Relaxed crystal structures

Rb2TaCl4F2 (C2/m), relaxed in r2SCAN+rVV10:
{"group": "C2/m", "cell": {"a": 8.955, "b": 10.06, "c": 6.728, "beta": 131.55}, "sites": [["Rb", "4g", 0, 0.2179, 0], ["Ta", "2c", 0, 0, 0.5], ["Cl", "4h", 0, 0.2432, 0.5], ["Cl", "4i", 0.2852, 0, 0.9775], ["F", "4i", 0.1674, 0, 0.4174]]}

RbFe2TaS4 (Cm), relaxed in r2SCAN+rVV10:
{"group": "Cm", "cell": {"a": 7.802, "b": 7.82, "c": 7.457, "beta": 103.99}, "sites": [["Rb", "2a", 0.363, 0, 0.451], ["Ta", "2a", -0.013, 0, -0.0134], ["Fe", "4b", 0.2366, 0.2506, -0.0126], ["S", "4b", 0.0306, 0.2448, 0.1706], ["S", "2a", 0.1948, 0, 0.8118], ["S", "2a", 0.6992, 0, 0.8109]]}

RbMn2TaS4 (Cm), relaxed in r2SCAN+rVV10:
{"group": "Cm", "cell": {"a": 7.933, "b": 7.88, "c": 7.487, "beta": 103.61}, "sites": [["Rb", "2a", 0.372, 0, 0.46], ["Ta", "2a", -0.0061, 0, -0.0057], ["Mn", "4b", 0.2532, 0.2591, -0.0026], ["S", "4b", 0.0422, 0.2416, 0.1852], ["S", "2a", 0.2006, 0, 0.8176], ["S", "2a", 0.7121, 0, 0.8043]]}

RbCo2TaS4 (Cm), relaxed in r2SCAN+rVV10:
{"group": "Cm", "cell": {"a": 7.523, "b": 7.949, "c": 7.436, "beta": 103.21}, "sites": [["Rb", "2a", 0.375, 0, 0.464], ["Ta", "2a", -0.0005, 0, 0.0234], ["Co", "4b", 0.244, 0.2486, -0.0138], ["S", "4b", 0.0401, 0.2514, 0.1822], ["S", "2a", 0.2017, 0, 0.8316], ["S", "2a", 0.7109, 0, 0.8341]]}

RbTaReO6 (Imma), relaxed in r2SCAN+rVV10:
{"group": "Imma", "cell": {"a": 7.322, "b": 7.222, "c": 10.292}, "sites": [["Rb", "4e", 0, 0.25, 0.6275], ["Re", "4a", 0, 0, 0], ["Ta", "4c", 0.25, 0.25, 0.25], ["O", "4e", 0, 0.25, -0.0521], ["O", "4e", 0, 0.25, 0.3167], ["O", "16j", 0.1825, 0.0533, 0.1249]]}

RbTaF5 (C2/c), relaxed in r2SCAN+rVV10:
{"group": "C2/c", "cell": {"a": 7.653, "b": 7.855, "c": 7.748, "beta": 99.11}, "sites": [["Rb", "4e", 0, 0.5284, 0.25], ["Ta", "4a", 0, 0, 0], ["F", "4e", 0, -0.0939, 0.25], ["F", "8f", 0.0698, 0.2307, 0.0643], ["F", "8f", 0.237, -0.0675, -0.0374]]}

Rb2RuTaO6 (Imma), relaxed in r2SCAN+rVV10:
{"group": "Imma", "cell": {"a": 7.477, "b": 7.427, "c": 10.561}, "sites": [["Rb", "4b", 0, 0, 0.5], ["Rb", "4d", 0.25, 0.25, 0.75], ["Ru", "4a", 0, 0, 0], ["Ta", "4c", 0.25, 0.25, 0.25], ["O", "4e", 0, 0.25, -0.0576], ["O", "4e", 0, 0.25, 0.3132], ["O", "16j", 0.1829, 0.0618, 0.1253]]}
